Relaxed surfaces of Ta5Nb4Ni28 (C2/m)

Miller indices refer to the conventional cell with roughly a = 8.2 Å, b = 3.6 Å, c = 30.0 Å, beta = 89.7°. A slab's termination, or an adsorbate's site, needn't be the most stable one. Unless it was free, the lattice is the bulk crystal's, which may come from another functional.

A (001) slab (4 Nb, 28 Ni and 5 Ta atoms), relaxed in r2SCAN:
37
Lattice="3.5964 0 0 -1.7982 4.1191 0 0 0 44.0669" pbc="T T F"
Ni 0 2.958 7.543
Ni 0 0.4 8.356
Nb 1.798 2.025 8.98
Ni 0 3.699 9.918
Ni 0 1.233 10.694
Ni 1.798 2.887 11.483
Ta 1.798 0.44 12.3
Ni 0 2.104 13.115
Ni 1.798 3.763 13.924
Ni 1.798 1.313 14.738
Nb 0 2.979 15.544
Ni 0 0.526 16.363
Ni 1.798 2.192 17.172
Ni 0 3.86 17.984
Ta 0 1.405 18.792
Ni 1.798 3.072 19.603
Ni 1.798 0.621 20.414
Ni 0 2.286 21.223
Ta 1.798 3.953 22.033
Ni 1.798 1.5 22.844
Ni 0 3.165 23.653
Ni 0 0.714 24.464
Ta 1.798 2.381 25.275
Ni 0 4.045 26.083
Ni 0 1.594 26.895
Ni 1.798 3.26 27.704
Nb 1.798 0.807 28.522
Ni 0 2.473 29.328
Ni 0 0.023 30.143
Ni 1.798 1.682 30.952
Ta 0 3.346 31.767
Ni 0 0.899 32.584
Ni 1.798 2.552 33.373
Ni 1.798 0.087 34.149
Nb 0 1.761 35.087
Ni 1.798 3.386 35.711
Ni 1.798 0.828 36.524

A (20-3) slab (12 Nb, 84 Ni and 15 Ta atoms), relaxed in r2SCAN:
111
Lattice="3.5964 0 0 -1.7982 32.4567 0 0 0 26.2011" pbc="T T F"
Ni 1.798 3.082 7.701
Ni 0 4.924 7.702
Ni 1.798 6.727 7.749
Ni 0 8.563 7.798
Ni 1.798 10.414 7.86
Ni 0 12.265 7.941
Ni 1.798 14.121 8.044
Ni 0 15.965 8.166
Ni 1.798 17.827 8.292
Ni 0 19.648 8.457
Nb 1.798 21.424 8.522
Ni 0 23.177 8.83
Ta 1.798 24.947 8.774
Nb 1.798 28.448 8.959
Ni 0 26.692 9.077
Ta 1.798 31.935 9.173
Ni 1.798 1.208 9.336
Ni 0 30.184 9.278
Ta 0 3.026 9.361
Ni 1.798 4.859 9.365
Ni 1.798 8.515 9.442
Ta 0 6.69 9.477
Nb 0 10.346 9.573
Ni 1.798 12.183 9.581
Ta 0 14.009 9.752
Ni 1.798 15.839 9.812
Nb 0 17.675 10.025
Ni 1.798 19.518 10.2
Ni 0 21.234 10.347
Ni 1.798 23.06 10.499
Ni 0 24.813 10.659
Ni 1.798 26.57 10.785
Ni 0 28.335 10.907
Ni 1.798 30.108 10.983
Ni 0 1.17 11.132
Ni 0 31.886 11.061
Ni 1.798 2.998 11.22
Ni 0 4.802 11.256
Ni 1.798 6.627 11.314
Ni 0 8.446 11.362
Ni 1.798 10.26 11.425
Ni 0 12.078 11.497
Ni 1.798 13.881 11.598
Ni 0 15.682 11.717
Ni 1.798 17.479 11.869
Ni 0 19.309 12.018
Ni 1.798 21.06 12.145
Nb 0 22.824 12.373
Ni 1.798 24.651 12.539
Ta 0 26.437 12.657
Ni 1.798 28.227 12.764
Nb 0 30.015 12.87
Ni 1.798 31.807 12.944
Ta 1.798 1.15 13.011
Ni 0 2.953 13.054
Ta 1.798 4.768 13.101
Ni 0 6.584 13.147
Ta 1.798 8.386 13.19
Ni 0 10.186 13.257
Nb 1.798 11.979 13.331
Ni 0 13.767 13.437
Ta 1.798 15.557 13.544
Ni 0 17.342 13.662
Nb 1.798 19.169 13.828
Ni 0 20.933 14.056
Ni 1.798 22.685 14.183
Ni 0 24.515 14.332
Ni 1.798 26.311 14.484
Ni 0 28.113 14.603
Ni 1.798 29.916 14.704
Ni 0 1.091 14.839
Ni 0 31.734 14.776
Ni 1.798 2.91 14.887
Ni 0 4.735 14.945
Ni 1.798 6.539 14.981
Ni 0 8.366 15.069
Ni 1.798 10.107 15.14
Ni 0 11.886 15.218
Ni 1.798 13.658 15.294
Ni 0 15.424 15.416
Ni 1.798 17.18 15.542
Ni 0 18.934 15.702
Ni 1.798 20.76 15.854
Ni 0 22.476 16.001
Nb 1.798 24.318 16.176
Ni 0 26.155 16.389
Ta 1.798 27.984 16.449
Ni 0 29.81 16.62
Nb 1.798 31.648 16.628
Ta 0 2.846 16.724
Ni 1.798 1.022 16.759
Ni 1.798 4.678 16.837
Ta 0 6.511 16.84
Ni 1.798 8.328 16.865
Ni 1.798 11.809 16.923
Ta 0 10.059 17.028
Ni 1.798 15.302 17.124
Nb 0 13.545 17.242
Ta 0 17.047 17.427
Ni 1.798 18.816 17.371
Nb 0 20.569 17.679
Ni 1.798 22.346 17.744
Ni 0 24.166 17.909
Ni 1.798 26.029 18.035
Ni 0 27.872 18.157
Ni 1.798 29.728 18.26
Ni 0 31.579 18.341
Ni 0 0.974 18.403
Ni 1.798 2.809 18.452
Ni 0 4.612 18.499
Ni 1.798 6.454 18.5

A (10-1) slab (12 Nb, 84 Ni and 15 Ta atoms), relaxed in r2SCAN with the first 48 atoms held:
111
Lattice="3.5964 0 0 0 31.1003 0 0 0 28.5206" pbc="T T F"
Ni 0 4.327 11.735
Nb 1.798 15.34 11.852
Nb 0 26.229 11.961
Ni 1.798 6.099 12.055
Ni 0 17.084 12.208
Ni 1.798 28.009 12.283
Ni 0 7.875 12.377
Ni 1.798 18.799 12.482
Ta 0 29.781 12.603
Ni 1.798 9.657 12.694
Ni 0 20.596 12.8
Ni 1.798 0.453 12.92
Ni 0 11.433 13.015
Ni 1.798 22.359 13.139
Ta 0 2.226 13.24
Ni 1.798 13.194 13.34
Ni 0 24.12 13.465
Ni 1.798 3.999 13.559
Ni 0 14.957 13.679
Ni 1.798 25.897 13.785
Ta 0 5.772 13.876
Ni 1.798 16.754 13.997
Ni 0 27.679 14.102
Ni 1.798 7.544 14.197
Ni 0 18.469 14.271
Ni 1.798 29.454 14.425
Nb 0 9.325 14.518
Nb 1.798 20.213 14.628
Ni 0 0.126 14.744
Ni 1.798 11.096 14.84
Ni 0 22.02 14.982
Ni 1.798 1.897 15.063
Ta 0 12.877 15.16
Ta 1.798 23.79 15.285
Ni 0 3.669 15.382
Ni 1.798 14.646 15.463
Ni 0 25.571 15.606
Ni 1.798 5.44 15.701
Nb 0 16.453 15.817
Nb 1.798 27.342 15.927
Ni 0 7.212 16.021
Ni 1.798 18.197 16.174
Ni 0 29.122 16.248
Ni 1.798 8.988 16.343
Ni 0 19.913 16.448
Ta 1.798 30.894 16.569
Ni 0 10.77 16.66
Ni 1.798 21.709 16.766
Ni 0 1.346 7.631
Ni 1.798 3.172 7.897
Ni 0 4.932 8.208
Ni 1.798 6.721 8.521
Ni 0 26.937 8.513
Ta 1.798 28.67 8.702
Ni 0 8.515 8.839
Ni 0 30.374 8.984
Ni 1.798 10.302 9.162
Ta 1.798 1.064 9.264
Ni 0 2.863 9.54
Ni 0 12.09 9.487
Ni 1.798 22.946 9.692
Ni 1.798 13.868 9.81
Ta 1.798 4.643 9.924
Ni 0 24.833 9.89
Ni 0 15.661 10.113
Ni 1.798 26.574 10.142
Ni 0 6.436 10.153
Ni 1.798 17.413 10.443
Nb 1.798 8.208 10.548
Ni 0 28.361 10.476
Nb 0 19.145 10.683
Ni 0 10.005 10.796
Ni 1.798 30.098 10.779
Ni 0 0.776 11.113
Ni 1.798 20.853 11.063
Ta 1.798 11.773 11.192
Ta 0 22.654 11.308
Ni 1.798 2.537 11.413
Ni 0 13.56 11.455
Ni 1.798 24.48 11.576
Ni 0 1.553 16.934
Ni 1.798 12.525 16.989
Ni 0 23.481 17.113
Ta 1.798 3.37 17.22
Ni 0 14.275 17.311
Ni 1.798 25.233 17.418
Ni 0 5.194 17.487
Ni 1.798 16.019 17.641
Ni 0 27.021 17.755
Ta 1.798 6.911 17.863
Ni 0 8.691 18.006
Ni 0 17.826 17.961
Ni 1.798 28.812 18.104
Ni 1.798 19.516 18.256
Ni 0 30.556 18.389
Nb 1.798 10.414 18.547
Ni 1.798 1.213 18.599
Nb 0 21.314 18.582
Ni 0 12.208 18.659
Ni 0 3.08 18.834
Ni 1.798 23.123 18.971
Ta 1.798 13.941 19.149
Ni 0 15.726 19.285
Ta 0 24.919 19.255
Ni 1.798 26.759 19.548
Nb 0 28.394 19.75
Nb 1.798 17.453 19.757
Ni 0 19.219 19.988
Ni 1.798 21.006 20.313
Ni 0 22.801 20.613
Ni 1.798 24.632 20.873

A (20-1) slab (12 Nb, 84 Ni and 15 Ta atoms), relaxed in r2SCAN:
111
Lattice="3.5964 0 0 -1.7982 30.2482 0 0 0 27.0008" pbc="T T F"
Ni 1.798 12.031 7.64
Nb 1.798 6.366 7.739
Ni 1.798 0.504 7.827
Ni 0 25.152 7.96
Ni 0 13.656 8.147
Ni 0 19.4 8.054
Ni 0 2.316 8.309
Ni 0 7.92 8.279
Ta 1.798 26.849 8.386
Ta 1.798 9.688 8.595
Ni 1.798 21.036 8.558
Ni 1.798 15.33 8.653
Ni 1.798 4.026 8.778
Ni 0 28.506 8.886
Ni 0 22.843 9.025
Ni 0 11.338 9.124
Nb 0 17.053 9.097
Ni 0 5.694 9.325
Ta 0 0.002 9.391
Ni 1.798 24.562 9.511
Ni 1.798 18.756 9.559
Nb 1.798 13.132 9.828
Ni 1.798 1.747 9.923
Ni 1.798 7.439 9.92
Ni 0 26.305 10.094
Ta 0 20.532 10.204
Ni 0 9.16 10.42
Ni 0 14.859 10.376
Ta 0 3.429 10.511
Ni 1.798 27.988 10.631
Ni 1.798 22.298 10.655
Ni 1.798 16.544 10.826
Ni 1.798 10.806 10.942
Ni 1.798 5.155 11.11
Nb 0 23.971 11.249
Ni 0 29.695 11.194
Ni 0 18.263 11.359
Ni 0 12.529 11.559
Ni 0 1.143 11.723
Nb 0 6.854 11.688
Ni 1.798 25.706 11.821
Ni 1.798 19.979 11.951
Ni 1.798 14.293 12.113
Ni 1.798 8.568 12.207
Ni 1.798 2.855 12.282
Ta 0 27.417 12.411
Ni 0 21.693 12.497
Ni 0 15.974 12.577
Ta 0 10.287 12.752
Ni 0 4.567 12.851
Ni 1.798 23.401 13.02
Ni 1.798 29.126 12.952
Nb 1.798 17.657 13.148
Ni 1.798 12.003 13.274
Ni 1.798 6.294 13.431
Ta 1.798 0.584 13.5
Ni 0 25.122 13.57
Ni 0 19.413 13.727
Nb 0 13.759 13.853
Ni 0 2.29 14.049
Ni 0 8.014 13.98
Ni 1.798 26.848 14.15
Ta 1.798 21.129 14.249
Ni 1.798 15.441 14.423
Ni 1.798 9.723 14.504
Ta 1.798 3.998 14.59
Ni 0 28.561 14.719
Ni 0 22.848 14.794
Ni 0 17.123 14.888
Ni 0 11.436 15.05
Ni 0 5.71 15.18
Ni 0 0.025 15.278
Nb 1.798 24.562 15.313
Ni 1.798 18.886 15.442
Ni 1.798 13.152 15.641
Ni 1.798 1.72 15.806
Nb 1.798 7.444 15.751
Ni 0 26.26 15.891
Ni 0 20.61 16.059
Ni 0 14.871 16.175
Ni 0 9.117 16.345
Ni 0 3.428 16.37
Ta 1.798 27.986 16.49
Ni 1.798 16.557 16.625
Ni 1.798 22.255 16.58
Ta 1.798 10.884 16.797
Ni 1.798 5.11 16.907
Ni 0 23.976 17.081
Ni 0 29.668 17.078
Nb 0 18.283 17.173
Ni 0 12.659 17.442
Ni 0 6.853 17.49
Ta 0 1.165 17.61
Ni 1.798 25.721 17.676
Nb 1.798 14.363 17.904
Ni 1.798 20.078 17.877
Ni 1.798 8.573 17.975
Ni 1.798 2.91 18.114
Ni 0 27.39 18.223
Ni 0 16.086 18.348
Ni 0 10.38 18.442
Ta 0 21.727 18.406
Ta 0 4.567 18.615
Ni 1.798 23.496 18.722
Ni 1.798 29.099 18.692
Ni 1.798 12.015 18.946
Ni 1.798 17.759 18.854
Ni 1.798 6.264 19.041
Ni 1.798 0.663 19.174
Nb 0 25.05 19.262
Ni 0 19.385 19.361

A (203) slab (12 Nb, 84 Ni and 15 Ta atoms), relaxed in r2SCAN:
111
Lattice="3.5964 0 0 1.7982 32.3296 0 0 0 26.2871" pbc="T T F"
Ni 1.798 19.768 7.751
Ni 1.798 22.23 7.791
Ni 1.798 24.86 7.869
Nb 1.798 27.432 7.941
Ni 3.596 0.271 8.1
Ni 1.798 30.05 8.076
Ni 3.596 2.891 8.183
Ta 3.596 5.443 8.299
Ni 3.596 8.049 8.385
Ni 3.596 10.623 8.44
Ni 3.596 13.242 8.567
Nb 3.596 15.865 8.732
Ni 3.596 18.372 8.727
Ni 3.596 20.963 8.933
Ta 3.596 23.504 8.944
Ni 3.596 26.14 9.031
Ni 3.596 28.695 9.028
Ta 1.798 1.503 9.266
Ni 1.798 6.709 9.35
Ni 3.596 31.25 9.254
Ni 1.798 4.148 9.368
Ni 1.798 9.268 9.568
Ta 1.798 11.87 9.625
Ni 1.798 14.492 9.765
Ni 1.798 17.023 9.953
Nb 1.798 19.565 10.102
Ni 1.798 22.168 10.291
Ni 1.798 24.745 10.351
Ni 1.798 27.329 10.367
Ta 1.798 29.917 10.476
Ni 3.596 0.15 10.596
Ni 3.596 2.748 10.666
Ni 3.596 5.33 10.706
Nb 3.596 7.938 10.792
Ni 3.596 10.497 10.922
Ni 3.596 13.107 11.021
Ni 3.596 15.674 11.162
Ni 3.596 18.21 11.331
Ni 3.596 20.777 11.494
Ni 3.596 23.374 11.569
Nb 3.596 25.936 11.671
Ni 3.596 28.533 11.723
Ni 3.596 31.123 11.809
Ni 1.798 1.379 11.889
Ta 1.798 3.94 11.997
Ni 1.798 6.534 12.046
Ni 1.798 9.132 12.129
Ni 1.798 11.712 12.225
Nb 1.798 14.309 12.421
Ni 1.798 16.861 12.499
Ni 1.798 19.439 12.707
Ta 1.798 21.991 12.815
Ni 1.798 24.582 12.913
Ni 1.798 27.161 12.979
Ta 0 0 13.144
Ni 1.798 29.74 13.057
Ni 3.596 2.59 13.23
Ni 3.596 5.168 13.308
Ni 3.596 7.747 13.374
Ta 3.596 10.338 13.472
Ni 3.596 12.891 13.58
Ni 3.596 15.469 13.788
Nb 3.596 18.02 13.866
Ni 3.596 20.617 14.062
Ni 3.596 23.197 14.158
Ni 3.596 25.796 14.241
Ta 3.596 28.389 14.29
Ni 3.596 30.951 14.398
Ni 1.798 1.207 14.478
Ni 1.798 3.796 14.564
Nb 1.798 6.394 14.617
Ni 1.798 8.955 14.718
Ni 1.798 11.553 14.794
Ni 1.798 14.12 14.956
Ni 1.798 16.656 15.125
Ni 1.798 19.222 15.266
Ni 1.798 21.833 15.365
Nb 1.798 24.392 15.495
Ni 1.798 27 15.581
Ni 1.798 29.581 15.621
Ni 1.798 32.18 15.692
Ta 3.596 2.412 15.812
Ni 3.596 5.001 15.92
Ni 3.596 7.584 15.937
Ni 3.596 10.162 15.996
Nb 3.596 12.764 16.185
Ni 3.596 15.307 16.334
Ni 3.596 17.837 16.522
Ta 3.596 20.459 16.662
Ni 3.596 23.061 16.719
Ni 3.596 25.62 16.937
Ni 3.596 28.182 16.919
Ni 1.798 1.08 17.034
Ta 3.596 30.826 17.021
Ni 1.798 3.634 17.259
Ni 1.798 6.19 17.256
Ta 1.798 8.826 17.343
Ni 1.798 11.367 17.354
Ni 1.798 13.958 17.56
Nb 1.798 16.465 17.555
Ni 1.798 19.087 17.72
Ni 1.798 21.707 17.847
Ni 1.798 24.28 17.902
Ta 1.798 26.887 17.989
Ni 1.798 29.439 18.104
Ni 3.596 2.279 18.211
Ni 1.798 32.059 18.187
Nb 3.596 4.897 18.346
Ni 3.596 7.47 18.418
Ni 3.596 10.1 18.496
Ni 3.596 12.562 18.536

A (201) slab (12 Nb, 84 Ni and 15 Ta atoms), relaxed in r2SCAN with the first 41 atoms held:
111
Lattice="3.5964 0 0 1.7982 30.2028 0 0 0 27.0911" pbc="T T F"
Ni 3.596 21.113 11.317
Ni 3.596 8.061 11.534
Ni 1.798 14.602 11.474
Ni 1.798 1.504 11.645
Ni 1.798 25.153 11.762
Ni 3.596 18.585 11.885
Ni 1.798 12.068 11.988
Ni 3.596 5.531 12.085
Ni 3.596 29.181 12.2
Ni 1.798 22.619 12.311
Ni 3.596 16.07 12.402
Ta 1.798 9.572 12.53
Ta 3.596 3.008 12.635
Ta 3.596 26.656 12.755
Ta 1.798 20.092 12.86
Ni 3.596 13.593 12.988
Ni 1.798 7.044 13.079
Ni 3.596 0.482 13.19
Ni 3.596 24.132 13.305
Ni 1.798 17.596 13.402
Ni 3.596 11.079 13.505
Ni 1.798 4.511 13.628
Ni 1.798 28.16 13.745
Ni 1.798 15.062 13.916
Ni 3.596 21.603 13.856
Ni 3.596 8.551 14.073
Ni 1.798 1.984 14.182
Ni 1.798 25.638 14.301
Ni 3.596 19.083 14.408
Nb 1.798 12.6 14.543
Nb 3.596 6.021 14.624
Ta 3.596 29.664 14.737
Nb 1.798 23.104 14.849
Nb 3.596 16.525 14.931
Ni 1.798 10.041 15.066
Ni 3.596 3.487 15.173
Ni 3.596 27.141 15.292
Ni 1.798 20.574 15.401
Ni 1.798 7.522 15.617
Ni 3.596 14.063 15.557
Ni 3.596 0.965 15.729
Ni 1.798 8.534 7.65
Ni 3.596 1.956 7.757
Ni 3.596 25.596 7.876
Ni 1.798 19 8.013
Ni 3.596 12.58 8.065
Ni 1.798 6.078 8.17
Ni 1.798 29.71 8.283
Ni 3.596 23.149 8.399
Ta 3.596 10.082 8.488
Ni 1.798 16.576 8.518
Ta 1.798 3.497 8.585
Ta 1.798 27.138 8.704
Ta 3.596 20.56 8.8
Ni 1.798 14.073 8.942
Ni 3.596 7.557 9.024
Ni 1.798 0.988 9.139
Ni 1.798 11.58 9.344
Ni 1.798 24.63 9.253
Ni 3.596 5.022 9.442
Ni 3.596 18.097 9.366
Ni 3.596 28.669 9.565
Ni 1.798 22.1 9.679
Ni 3.596 15.554 9.792
Ni 1.798 9.101 10.014
Ni 3.596 2.542 10.117
Ni 3.596 26.193 10.235
Ni 1.798 19.641 10.357
Nb 1.798 6.548 10.531
Nb 3.596 13.138 10.456
Ta 1.798 30.193 10.648
Nb 1.798 17.044 10.847
Nb 3.596 23.626 10.756
Ni 3.596 10.583 10.972
Ni 1.798 4.03 11.071
Ni 1.798 27.684 11.188
Ni 3.596 24.609 15.834
Ni 1.798 18.051 15.945
Ni 3.596 11.513 16.081
Ni 1.798 4.989 16.2
Ni 1.798 28.642 16.305
Ni 3.596 22.093 16.426
Ni 1.798 15.543 16.511
Ta 3.596 9.015 16.62
Ta 1.798 2.46 16.73
Ta 1.798 26.106 16.846
Ta 3.596 19.564 16.939
Ni 1.798 13.017 17.066
Ni 3.596 6.49 17.212
Ni 3.596 30.148 17.32
Ni 1.798 23.601 17.438
Ni 3.596 17.088 17.514
Ni 1.798 10.543 17.66
Ni 3.596 4.016 17.829
Ni 3.596 27.671 17.933
Ni 1.798 21.133 18.045
Ni 1.798 8.012 18.137
Ni 3.596 14.602 18.065
Ni 3.596 1.464 18.253
Ni 3.596 25.131 18.357
Ni 1.798 18.6 18.456
Nb 1.798 5.495 18.588
Nb 3.596 12.039 18.55
Ta 1.798 29.141 18.676
Nb 3.596 22.598 18.817
Nb 1.798 16.08 18.887
Ni 3.596 9.473 18.972
Ni 1.798 2.947 19.077
Ni 1.798 26.633 19.198
Ni 3.596 20.067 19.293
Ni 1.798 13.62 19.424

A (101) slab (12 Nb, 84 Ni and 15 Ta atoms), relaxed in r2SCAN with the first 41 atoms held:
111
Lattice="3.5964 0 0 0 31.0119 0 0 0 26.7062" pbc="T T F"
Ni 1.798 21.914 11.198
Ni 0 5.152 11.302
Ni 1.798 19.333 11.427
Ni 0 2.574 11.518
Ni 1.798 16.772 11.609
Ta 0 0 11.736
Ni 1.798 14.24 11.864
Ni 1.798 11.679 12.046
Ni 0 28.438 11.954
Ni 0 25.86 12.171
Ni 1.798 9.098 12.275
Ni 0 23.276 12.381
Nb 1.798 6.517 12.489
Ta 0 20.699 12.592
Ni 1.798 3.933 12.699
Ni 0 18.153 12.801
Ni 1.798 1.36 12.918
Ni 0 15.573 12.977
Ni 1.798 29.796 13.135
Nb 0 13.05 13.274
Ta 1.798 27.219 13.353
Ni 0 10.445 13.456
Ni 1.798 24.645 13.565
Ni 0 7.875 13.671
Ni 1.798 22.065 13.779
Ni 0 5.295 13.884
Ni 1.798 19.495 13.994
Ta 0 2.721 14.097
Nb 1.798 16.89 14.176
Ni 0 0.144 14.315
Ni 1.798 14.366 14.473
Ni 0 28.58 14.532
Ni 1.798 11.787 14.649
Ni 0 26.006 14.751
Ta 1.798 9.241 14.857
Nb 0 23.422 14.961
Ni 1.798 6.664 15.068
Ni 0 20.842 15.175
Ni 1.798 4.08 15.279
Ni 0 18.261 15.404
Ni 1.798 1.502 15.495
Ni 0 20.275 7.643
Ni 1.798 3.621 7.714
Ta 1.798 1.074 7.914
Ni 0 17.801 7.85
Ni 0 15.308 8.032
Ni 1.798 29.51 8.088
Ni 0 12.682 8.213
Ni 1.798 26.895 8.312
Ni 0 10.145 8.467
Nb 0 7.529 8.607
Ta 1.798 21.718 8.633
Ni 1.798 24.357 8.574
Ni 0 4.991 8.746
Ni 0 2.426 8.842
Ni 1.798 19.204 8.877
Ni 1.798 16.61 9.013
Ni 0 30.901 9.112
Nb 1.798 14.049 9.26
Ta 0 28.26 9.332
Ni 1.798 11.46 9.489
Ni 1.798 8.903 9.555
Ni 0 25.693 9.603
Ni 0 23.116 9.701
Ni 1.798 6.377 9.858
Ta 1.798 3.812 10.117
Ni 0 20.588 10.052
Nb 0 17.946 10.205
Ni 1.798 1.224 10.32
Ni 0 15.423 10.501
Ni 1.798 29.659 10.571
Ni 0 12.833 10.702
Ni 1.798 27.071 10.804
Ta 0 10.308 10.873
Ni 0 7.737 11.049
Nb 1.798 24.496 10.963
Ni 0 15.701 15.62
Ta 1.798 29.936 15.724
Ni 0 13.166 15.81
Ni 1.798 27.376 15.899
Ni 0 10.602 15.997
Ni 1.798 24.785 16.127
Ni 0 8.014 16.278
Ni 1.798 22.207 16.388
Nb 0 5.434 16.467
Ta 1.798 19.622 16.568
Ni 0 2.84 16.655
Ni 1.798 17.085 16.821
Ni 0 0.3 16.99
Ni 1.798 14.554 17.027
Ni 0 28.752 17.096
Nb 1.798 11.986 17.279
Ta 0 26.183 17.371
Ni 1.798 9.338 17.476
Ni 0 23.543 17.591
Ni 1.798 4.25 17.833
Ni 1.798 6.803 17.775
Ni 0 18.46 17.942
Ni 0 21.012 17.858
Ta 1.798 1.681 18.044
Nb 0 15.898 18.052
Ni 1.798 30.083 18.125
Ni 0 13.336 18.305
Ni 1.798 27.548 18.39
Ni 0 10.718 18.5
Ni 1.798 24.942 18.599
Ta 0 8.191 18.687
Nb 1.798 22.359 18.811
Ni 0 5.61 18.888
Ni 1.798 19.8 18.971
Ni 0 3.103 19.07
